Relaxed structures from a DFT study of Zn on Ti's site at the prismatic ⟨a⟩ edge dislocation in Ti (P63/mmc)

They can include metastable forms and reference structures, such as a clean host or a free molecule. Learned potentials proposed many of the starting structures, and made any amorphous part.

The defect in the dipole's cell (Ti647Zn), relaxed in PBEsol with the first 420 atoms held:
648
Lattice="39.0903 0 0 1.3669 30.2865 0 0 0 9.1859" pbc="T T T"
Ti 23.411 1.481 0.001
Ti 20.424 1.571 0.001
Ti 2.349 1.72 0.001
Ti 17.387 1.731 0.001
Ti 5.351 1.794 0.001
Ti 8.366 1.8 0.001
Ti 11.387 1.804 0.001
Ti 14.396 1.802 0.001
Ti 24.913 3.932 0.001
Ti 27.893 3.876 0.001
Ti 21.937 4.013 0.001
Ti 36.849 3.979 0.001
Ti 0.764 4.079 0.001
Ti 18.945 4.115 0.001
Ti 3.854 4.269 0.001
Ti 6.862 4.295 0.001
Ti 9.87 4.295 0.001
Ti 12.877 4.305 0.001
Ti 15.878 4.289 0.001
Ti 26.432 6.398 0.001
Ti 29.382 6.362 0.001
Ti 32.337 6.375 0.001
Ti 35.302 6.436 0.001
Ti 23.477 6.478 0.001
Ti 38.282 6.525 0.001
Ti 2.228 6.642 0.002
Ti 20.506 6.574 0.001
Ti 17.483 6.685 0.001
Ti 5.391 6.898 0.001
Ti 8.375 6.884 0.002
Ti 11.351 6.891 0.001
Ti 14.333 6.92 0.001
Ti 27.943 8.894 0.002
Ti 30.827 8.877 0.002
Ti 33.71 8.913 0.002
Ti 25.071 8.961 0.001
Ti 36.578 9 0.001
Ti 22.211 9.059 0.001
Ti 39.423 9.109 0.001
Ti 19.377 9.171 0.001
Ti 3.113 9.296 0.001
Ti 16.602 9.344 0.001
Ti 5.839 9.607 0.001
Ti 8.523 9.632 0
Ti 11.192 9.638 0.001
Ti 13.875 9.627 0
Ti 29.385 11.42 0.002
Ti 32.224 11.43 0.001
Ti 26.554 11.479 0.002
Ti 35.054 11.508 0.001
Ti 23.729 11.575 0.001
Ti 37.869 11.627 0.001
Ti 20.923 11.703 0.001
Ti 1.561 11.802 0.001
Ti 18.141 11.864 0.001
Ti 4.327 12.024 0.001
Ti 15.372 12.058 0
Ti 7.117 12.158 0
Ti 9.85 12.176 0
Ti 12.583 12.172 0
Ti 25.189 14.102 0.001
Ti 22.401 14.231 0.001
Ti 19.621 14.385 0.001
Ti 2.85 14.49 0
Ti 16.836 14.532 0
Ti 5.649 14.619 0
Ti 14.035 14.642 0
Ti 8.451 14.713 0
Ti 11.234 14.721 0
Ti 23.858 16.759 0.001
Ti 21.082 16.904 0.001
Ti 18.288 17.035 0.001
Ti 15.478 17.134 0
Ti 7.008 17.199 0
Ti 12.66 17.216 0
Ti 9.834 17.254 0
Ti 22.557 19.407 0.001
Ti 19.756 19.527 0.001
Ti 16.933 19.626 0.001
Ti 8.393 19.742 0
Ti 14.098 19.705 0
Ti 11.25 19.751 0
Ti 21.252 21.999 0.001
Ti 18.423 22.095 0.001
Ti 6.919 22.209 0
Ti 9.806 22.24 0
Ti 12.693 22.23 0
Ti 15.567 22.177 0
Ti 17.145 24.63 0.001
Ti 20.098 24.551 0.001
Ti 8.299 24.703 0.001
Ti 11.252 24.716 0.001
Ti 14.201 24.69 0
Ti 21.702 26.948 0.001
Ti 6.763 27.138 0.001
Ti 15.732 27.129 0.001
Ti 18.709 27.059 0.001
Ti 9.754 27.17 0.001
Ti 12.748 27.167 0.001
Ti 23.264 29.322 0.001
Ti 20.234 29.476 0.001
Ti 5.241 29.573 0.001
Ti 8.236 29.614 0.001
Ti 11.249 29.623 0.001
Ti 14.257 29.614 0.001
Ti 17.243 29.571 0.001
Ti 21.884 0.766 2.297
Ti 18.854 0.921 2.297
Ti 3.864 1.004 2.298
Ti 6.856 1.041 2.298
Ti 9.875 1.048 2.298
Ti 12.889 1.037 2.298
Ti 15.872 0.995 2.297
Ti 26.385 3.129 2.298
Ti 23.403 3.187 2.298
Ti 20.412 3.292 2.297
Ti 38.373 3.281 2.298
Ti 2.346 3.454 2.298
Ti 5.339 3.489 2.298
Ti 8.357 3.471 2.298
Ti 11.383 3.473 2.298
Ti 14.395 3.491 2.297
Ti 17.376 3.454 2.297
Ti 24.949 5.619 2.298
Ti 27.9 5.572 2.298
Ti 30.854 5.567 2.298
Ti 33.814 5.604 2.298
Ti 22 5.694 2.297
Ti 36.776 5.669 2.298
Ti 0.678 5.772 2.298
Ti 19.022 5.796 2.297
Ti 3.771 5.925 2.298
Ti 6.843 5.861 2.298
Ti 9.865 5.852 2.298
Ti 12.887 5.869 2.298
Ti 15.95 5.94 2.297
Ti 29.377 8.042 2.298
Ti 23.627 8.146 2.298
Ti 26.494 8.072 2.298
Ti 32.266 8.056 2.298
Ti 35.148 8.111 2.298
Ti 20.787 8.239 2.297
Ti 38.002 8.199 2.298
Ti 1.756 8.311 2.298
Ti 7.156 8.42 2.299
Ti 9.861 8.409 2.297
Ti 12.566 8.43 2.298
Ti 17.958 8.35 2.297
Ti 4.507 8.522 2.297
Ti 15.214 8.545 2.297
Ti 27.948 10.547 2.298
Ti 30.805 10.533 2.298
Ti 25.107 10.613 2.298
Ti 33.66 10.571 2.298
Ti 22.278 10.708 2.297
Ti 36.501 10.655 2.298
Ti 19.467 10.822 2.297
Ti 39.325 10.765 2.298
Ti 3.027 10.933 2.298
Ti 8.491 11.031 2.296
Ti 11.216 11.036 2.297
Ti 16.682 10.976 2.297
Ti 5.783 11.106 2.297
Ti 13.925 11.126 2.296
Ti 26.55 13.103 2.298
Ti 23.738 13.198 2.298
Ti 20.94 13.322 2.297
Ti 1.539 13.408 2.297
Ti 18.159 13.468 2.297
Ti 4.312 13.583 2.297
Ti 15.382 13.616 2.296
Ti 7.101 13.678 2.296
Ti 9.845 13.676 2.296
Ti 12.59 13.691 2.296
Ti 25.184 15.696 2.298
Ti 22.398 15.835 2.297
Ti 19.62 15.993 2.297
Ti 16.836 16.133 2.297
Ti 5.642 16.208 2.297
Ti 14.029 16.231 2.296
Ti 8.444 16.283 2.297
Ti 11.225 16.29 2.296
Ti 21.103 18.517 2.297
Ti 18.306 18.656 2.297
Ti 6.988 18.82 2.297
Ti 12.653 18.835 2.297
Ti 15.484 18.76 2.297
Ti 9.82 18.866 2.297
Ti 19.839 21.173 2.297
Ti 16.987 21.277 2.297
Ti 8.358 21.395 2.297
Ti 11.242 21.402 2.297
Ti 14.12 21.357 2.297
Ti 21.61 23.662 2.297
Ti 15.668 23.847 2.297
Ti 18.626 23.76 2.297
Ti 6.816 23.886 2.297
Ti 9.772 23.919 2.297
Ti 12.721 23.905 2.297
Ti 20.179 26.227 2.297
Ti 17.201 26.312 2.297
Ti 8.265 26.399 2.297
Ti 11.247 26.414 2.297
Ti 14.226 26.38 2.297
Ti 21.695 28.668 2.297
Ti 6.75 28.849 2.297
Ti 15.731 28.833 2.297
Ti 18.706 28.764 2.297
Ti 9.744 28.885 2.297
Ti 12.745 28.879 2.297
Ti 23.411 1.481 4.594
Ti 20.424 1.571 4.594
Ti 2.349 1.72 4.594
Ti 17.387 1.73 4.594
Ti 5.351 1.794 4.594
Ti 8.366 1.8 4.594
Ti 11.387 1.803 4.594
Ti 14.396 1.802 4.594
Ti 24.913 3.932 4.594
Ti 27.893 3.875 4.594
Ti 21.937 4.013 4.594
Ti 36.849 3.979 4.594
Ti 0.764 4.079 4.594
Ti 18.945 4.115 4.594
Ti 3.854 4.269 4.594
Ti 6.862 4.295 4.594
Ti 9.87 4.295 4.594
Ti 12.877 4.305 4.594
Ti 15.878 4.289 4.594
Ti 26.432 6.398 4.594
Ti 29.382 6.362 4.594
Ti 32.337 6.375 4.594
Ti 35.302 6.436 4.594
Ti 23.477 6.478 4.594
Ti 38.282 6.525 4.594
Ti 2.228 6.642 4.595
Ti 20.506 6.574 4.594
Ti 17.483 6.685 4.594
Ti 5.39 6.898 4.594
Ti 8.375 6.884 4.595
Ti 11.351 6.89 4.594
Ti 14.332 6.92 4.594
Ti 27.943 8.894 4.594
Ti 30.827 8.877 4.595
Ti 33.71 8.913 4.595
Ti 25.071 8.961 4.594
Ti 36.578 9 4.594
Ti 22.211 9.059 4.594
Ti 39.423 9.109 4.594
Ti 19.377 9.171 4.594
Ti 3.113 9.296 4.594
Ti 16.602 9.344 4.594
Ti 5.839 9.607 4.594
Ti 8.523 9.632 4.593
Ti 11.192 9.638 4.594
Ti 13.875 9.628 4.593
Ti 29.385 11.419 4.595
Ti 32.224 11.43 4.594
Ti 26.554 11.479 4.594
Ti 35.054 11.508 4.594
Ti 23.729 11.575 4.594
Ti 37.869 11.626 4.594
Ti 20.923 11.703 4.594
Ti 1.561 11.802 4.594
Ti 18.142 11.864 4.594
Ti 4.327 12.024 4.593
Ti 15.372 12.058 4.593
Ti 7.117 12.158 4.593
Ti 9.85 12.176 4.593
Ti 12.583 12.172 4.593
Ti 25.189 14.102 4.594
Ti 22.401 14.23 4.594
Ti 19.621 14.385 4.594
Ti 2.85 14.49 4.593
Ti 16.836 14.532 4.593
Ti 5.649 14.619 4.593
Ti 14.035 14.642 4.593
Ti 8.451 14.714 4.593
Ti 11.234 14.721 4.593
Ti 23.858 16.759 4.594
Ti 21.082 16.904 4.594
Ti 18.288 17.035 4.594
Ti 15.478 17.134 4.593
Ti 7.008 17.199 4.593
Ti 12.66 17.216 4.593
Ti 9.834 17.254 4.593
Ti 22.557 19.407 4.594
Ti 19.756 19.527 4.594
Ti 16.933 19.626 4.593
Ti 8.393 19.742 4.593
Ti 14.098 19.705 4.593
Ti 11.25 19.751 4.593
Ti 21.252 21.999 4.594
Ti 18.423 22.095 4.593
Ti 6.919 22.209 4.593
Ti 9.806 22.24 4.593
Ti 12.693 22.23 4.593
Ti 15.567 22.177 4.593
Ti 17.145 24.63 4.593
Ti 20.098 24.551 4.594
Ti 8.299 24.703 4.593
Ti 11.252 24.716 4.593
Ti 14.201 24.69 4.593
Ti 21.702 26.948 4.594
Ti 6.763 27.138 4.594
Ti 15.732 27.129 4.594
Ti 18.709 27.059 4.594
Ti 9.754 27.17 4.594
Ti 12.748 27.167 4.594
Ti 23.264 29.322 4.594
Ti 20.234 29.476 4.594
Ti 5.241 29.573 4.594
Ti 8.236 29.614 4.594
Ti 11.249 29.623 4.594
Ti 14.257 29.615 4.594
Ti 17.243 29.571 4.594
Ti 21.884 0.766 6.89
Ti 18.854 0.92 6.89
Ti 3.864 1.004 6.89
Ti 6.856 1.041 6.891
Ti 9.875 1.048 6.891
Ti 12.889 1.037 6.89
Ti 15.872 0.995 6.89
Ti 26.385 3.129 6.891
Ti 23.403 3.187 6.89
Ti 20.412 3.292 6.89
Ti 38.373 3.281 6.891
Ti 2.346 3.454 6.891
Ti 5.339 3.489 6.891
Ti 8.357 3.471 6.891
Ti 11.383 3.473 6.891
Ti 14.395 3.491 6.89
Ti 17.376 3.454 6.89
Ti 24.949 5.619 6.891
Ti 27.901 5.572 6.891
Ti 30.854 5.567 6.891
Ti 33.814 5.604 6.891
Ti 22 5.694 6.89
Ti 36.776 5.669 6.891
Ti 0.678 5.773 6.891
Ti 19.022 5.796 6.89
Ti 3.771 5.925 6.891
Ti 6.843 5.861 6.89
Ti 9.865 5.852 6.891
Ti 12.887 5.869 6.891
Ti 15.95 5.94 6.89
Ti 29.377 8.042 6.891
Ti 23.627 8.146 6.891
Ti 26.494 8.072 6.891
Ti 32.266 8.056 6.891
Ti 35.148 8.111 6.891
Ti 20.787 8.239 6.89
Ti 38.002 8.199 6.891
Ti 1.756 8.311 6.891
Ti 7.156 8.42 6.893
Ti 9.861 8.409 6.89
Ti 12.566 8.43 6.89
Ti 17.958 8.35 6.89
Ti 4.507 8.522 6.89
Ti 15.214 8.545 6.89
Ti 27.948 10.547 6.891
Ti 30.805 10.533 6.891
Ti 25.107 10.613 6.891
Ti 33.66 10.571 6.891
Ti 22.278 10.708 6.89
Ti 36.501 10.655 6.891
Ti 19.467 10.822 6.89
Ti 39.325 10.765 6.891
Ti 3.027 10.933 6.891
Ti 8.491 11.031 6.889
Ti 11.216 11.037 6.89
Ti 16.682 10.977 6.89
Ti 5.783 11.106 6.89
Ti 13.925 11.126 6.889
Ti 26.55 13.103 6.891
Ti 23.738 13.198 6.891
Ti 20.94 13.322 6.89
Ti 1.539 13.408 6.89
Ti 18.159 13.468 6.89
Ti 4.312 13.583 6.89
Ti 15.382 13.616 6.889
Ti 7.101 13.678 6.889
Ti 9.845 13.676 6.89
Ti 12.59 13.691 6.889
Ti 25.184 15.696 6.891
Ti 22.398 15.835 6.89
Ti 19.62 15.993 6.89
Ti 16.835 16.133 6.89
Ti 5.642 16.209 6.89
Ti 14.029 16.231 6.89
Ti 8.444 16.283 6.89
Ti 11.226 16.29 6.89
Ti 21.103 18.517 6.89
Ti 18.306 18.656 6.89
Ti 6.988 18.82 6.89
Ti 12.653 18.835 6.89
Ti 15.484 18.76 6.89
Ti 9.82 18.866 6.89
Ti 19.839 21.173 6.89
Ti 16.987 21.277 6.89
Ti 8.358 21.395 6.89
Ti 11.242 21.402 6.89
Ti 14.12 21.357 6.89
Ti 21.61 23.662 6.89
Ti 15.668 23.847 6.89
Ti 18.626 23.76 6.89
Ti 6.816 23.886 6.89
Ti 9.772 23.919 6.89
Ti 12.721 23.905 6.89
Ti 20.179 26.227 6.89
Ti 17.201 26.312 6.89
Ti 8.265 26.399 6.89
Ti 11.247 26.414 6.89
Ti 14.226 26.38 6.89
Ti 21.695 28.668 6.89
Ti 6.75 28.849 6.89
Ti 15.731 28.832 6.89
Ti 18.706 28.764 6.89
Ti 9.744 28.885 6.89
Ti 12.745 28.879 6.89
Ti 26.393 1.415 0.001
Ti 29.384 1.393 0
Ti 32.386 1.418 0.005
Ti 35.377 1.467 -0.001
Ti 38.376 1.548 0.001
Ti 30.874 3.869 0.001
Ti 33.863 3.911 0.001
Ti 27.992 14.012 0.002
Ti 30.791 13.973 0.002
Ti 33.588 14.033 0.002
Ti 36.382 14.149 0
Ti 39.161 14.313 0
Ti 26.633 16.627 0.003
Ti 29.41 16.564 0.002
Ti 32.151 16.579 0.002
Ti 34.916 16.673 -0.001
Ti 1.381 16.985 0
Ti 4.19 17.103 0.001
Ti 28.068 19.152 0.003
Ti 30.769 19.216 0.012
Ti 25.328 19.263 0
Ti 38.984 19.467 0.009
Ti 2.71 19.585 0.001
Ti 5.545 19.678 -0.001
Ti 26.779 21.739 0.002
Ti 24.061 21.889 0
Ti 32.093 21.859 0.025
Ti 37.456 21.934 0.001
Ti 4.045 22.137 0
Ti 26.209 24.34 0.003
Ti 29.273 24.403 0
Ti 23.087 24.453 0.001
Ti 38.457 24.479 0.016
Ti 2.373 24.579 0.001
Ti 5.339 24.654 -0.001
Ti 24.746 26.787 0
Ti 33.793 26.807 0.031
Ti 3.77 27.073 0.003
Ti 29.254 29.22 0.004
Ti 26.254 29.252 -0.001
Ti 38.267 29.309 0.006
Ti 2.234 29.477 0
Ti 34.75 21.763 0.064
Ti 24.878 0.682 2.297
Ti 27.877 0.653 2.298
Ti 30.884 0.664 2.297
Ti 33.902 0.692 2.297
Ti 36.898 0.768 2.297
Ti 0.867 0.933 2.298
Ti 29.377 3.106 2.298
Ti 32.376 3.131 2.298
Ti 35.369 3.179 2.298
Ti 29.374 13.04 2.298
Ti 32.21 13.05 2.297
Ti 35.034 13.132 2.298
Ti 37.843 13.25 2.298
Ti 30.786 15.544 2.298
Ti 27.981 15.593 2.298
Ti 33.587 15.616 2.297
Ti 36.376 15.742 2.297
Ti 39.157 15.909 2.297
Ti 2.841 16.088 2.297
Ti 29.407 18.08 2.297
Ti 32.147 18.087 2.297
Ti 26.638 18.168 2.298
Ti 34.906 18.208 2.297
Ti 23.875 18.346 2.297
Ti 37.666 18.396 2.297
Ti 1.354 18.597 2.297
Ti 4.16 18.731 2.297
Ti 28.107 20.617 2.299
Ti 30.764 20.628 2.297
Ti 33.407 20.656 2.297
Ti 25.404 20.859 2.297
Ti 36.149 20.876 2.298
Ti 22.654 21.05 2.297
Ti 38.884 21.13 2.298
Ti 2.616 21.24 2.297
Ti 5.48 21.335 2.297
Ti 27.797 23.349 2.298
Ti 30.785 23.39 2.297
Ti 33.764 23.409 2.298
Ti 24.654 23.555 2.298
Ti 36.831 23.598 2.296
Ti 39.947 23.711 2.297
Ti 3.848 23.812 2.297
Ti 26.255 25.978 2.298
Ti 29.258 25.979 2.298
Ti 32.254 25.96 2.298
Ti 35.286 25.978 2.297
Ti 23.178 26.125 2.297
Ti 38.367 26.176 2.297
Ti 2.284 26.265 2.297
Ti 5.278 26.344 2.297
Ti 24.734 28.516 2.297
Ti 27.734 28.464 2.297
Ti 30.768 28.463 2.298
Ti 33.775 28.501 2.297
Ti 36.766 28.519 2.297
Ti 39.852 28.692 2.298
Ti 3.764 28.788 2.297
Ti 34.75 21.762 4.537
Ti 26.393 1.416 4.595
Ti 29.385 1.393 4.596
Ti 32.386 1.417 4.59
Ti 35.377 1.467 4.596
Ti 38.376 1.547 4.594
Ti 30.873 3.87 4.594
Ti 33.863 3.911 4.595
Ti 27.992 14.011 4.594
Ti 30.791 13.973 4.594
Ti 33.588 14.033 4.593
Ti 36.382 14.149 4.595
Ti 39.161 14.313 4.595
Ti 26.633 16.628 4.594
Ti 29.41 16.563 4.593
Ti 32.151 16.578 4.593
Ti 34.917 16.673 4.595
Ti 37.69 16.82 4.596
Ti 1.381 16.985 4.594
Ti 4.19 17.103 4.593
Ti 28.068 19.151 4.596
Ti 30.77 19.214 4.583
Ti 33.464 19.212 4.6
Ti 25.329 19.263 4.595
Ti 36.211 19.312 4.604
Ti 38.984 19.467 4.585
Ti 2.71 19.584 4.593
Ti 5.545 19.678 4.594
Ti 26.779 21.739 4.59
Ti 29.426 21.845 4.597
Ti 24.061 21.889 4.595
Ti 32.092 21.855 4.576
Ti 37.456 21.935 4.595
Ti 1.2 22.042 4.598
Ti 4.045 22.137 4.594
Ti 26.208 24.34 4.593
Ti 29.273 24.404 4.596
Ti 32.309 24.419 4.619
Ti 35.298 24.366 4.624
Ti 23.087 24.453 4.593
Ti 38.455 24.478 4.579
Ti 2.373 24.579 4.594
Ti 5.339 24.654 4.595
Ti 24.745 26.787 4.595
Ti 27.749 26.775 4.602
Ti 30.786 26.793 4.604
Ti 33.794 26.808 4.563
Ti 36.779 26.785 4.6
Ti 39.852 26.961 4.597
Ti 3.77 27.073 4.592
Ti 29.253 29.22 4.591
Ti 32.268 29.242 4.596
Ti 26.254 29.251 4.596
Ti 35.275 29.267 4.598
Ti 38.267 29.309 4.589
Ti 2.235 29.477 4.595
Ti 27.881 0.648 6.891
Ti 24.878 0.681 6.891
Ti 30.899 0.665 6.891
Ti 33.892 0.696 6.891
Ti 36.899 0.765 6.891
Ti 0.868 0.934 6.891
Ti 29.377 3.106 6.891
Ti 32.376 3.129 6.891
Ti 35.371 3.18 6.891
Ti 29.374 13.039 6.891
Ti 32.21 13.049 6.891
Ti 35.033 13.133 6.891
Ti 37.843 13.251 6.89
Ti 30.782 15.54 6.891
Ti 27.98 15.591 6.891
Ti 33.584 15.612 6.891
Ti 36.376 15.748 6.89
Ti 39.156 15.913 6.89
Ti 2.84 16.091 6.89
Ti 29.407 18.073 6.89
Ti 32.143 18.082 6.89
Ti 26.638 18.165 6.891
Ti 34.889 18.22 6.89
Ti 23.875 18.347 6.89
Ti 37.664 18.42 6.89
Ti 1.344 18.605 6.89
Ti 4.155 18.731 6.89
Ti 28.105 20.615 6.892
Ti 30.749 20.571 6.89
Ti 33.37 20.634 6.89
Ti 25.407 20.864 6.89
Ti 36.087 20.945 6.891
Ti 22.654 21.049 6.89
Ti 38.857 21.105 6.89
Ti 2.613 21.237 6.89
Ti 5.479 21.336 6.89
Ti 27.797 23.345 6.891
Ti 30.754 23.332 6.89
Zn 33.816 23.347 6.891
Ti 24.654 23.558 6.891
Ti 36.944 23.603 6.891
Ti 39.938 23.72 6.89
Ti 3.842 23.809 6.89
Ti 26.261 25.971 6.891
Ti 29.295 25.956 6.891
Ti 32.354 25.977 6.891
Ti 35.242 26.017 6.89
Ti 23.177 26.125 6.89
Ti 38.365 26.154 6.89
Ti 2.292 26.266 6.89
Ti 5.277 26.345 6.89
Ti 24.74 28.513 6.89
Ti 27.749 28.466 6.891
Ti 30.767 28.469 6.89
Ti 33.777 28.475 6.89
Ti 36.792 28.533 6.89
Ti 39.846 28.697 6.89
Ti 3.763 28.786 6.89
Ti 37.69 16.821 9.184
Ti 33.463 19.214 9.18
Ti 36.21 19.312 9.177
Ti 29.425 21.846 9.184
Ti 1.199 22.043 9.182
Ti 32.308 24.416 9.164
Ti 35.296 24.366 9.154
Ti 27.749 26.775 9.18
Ti 30.787 26.792 9.178
Ti 36.778 26.783 9.18
Ti 39.852 26.962 9.184
Ti 32.268 29.241 9.184
Ti 35.274 29.267 9.182
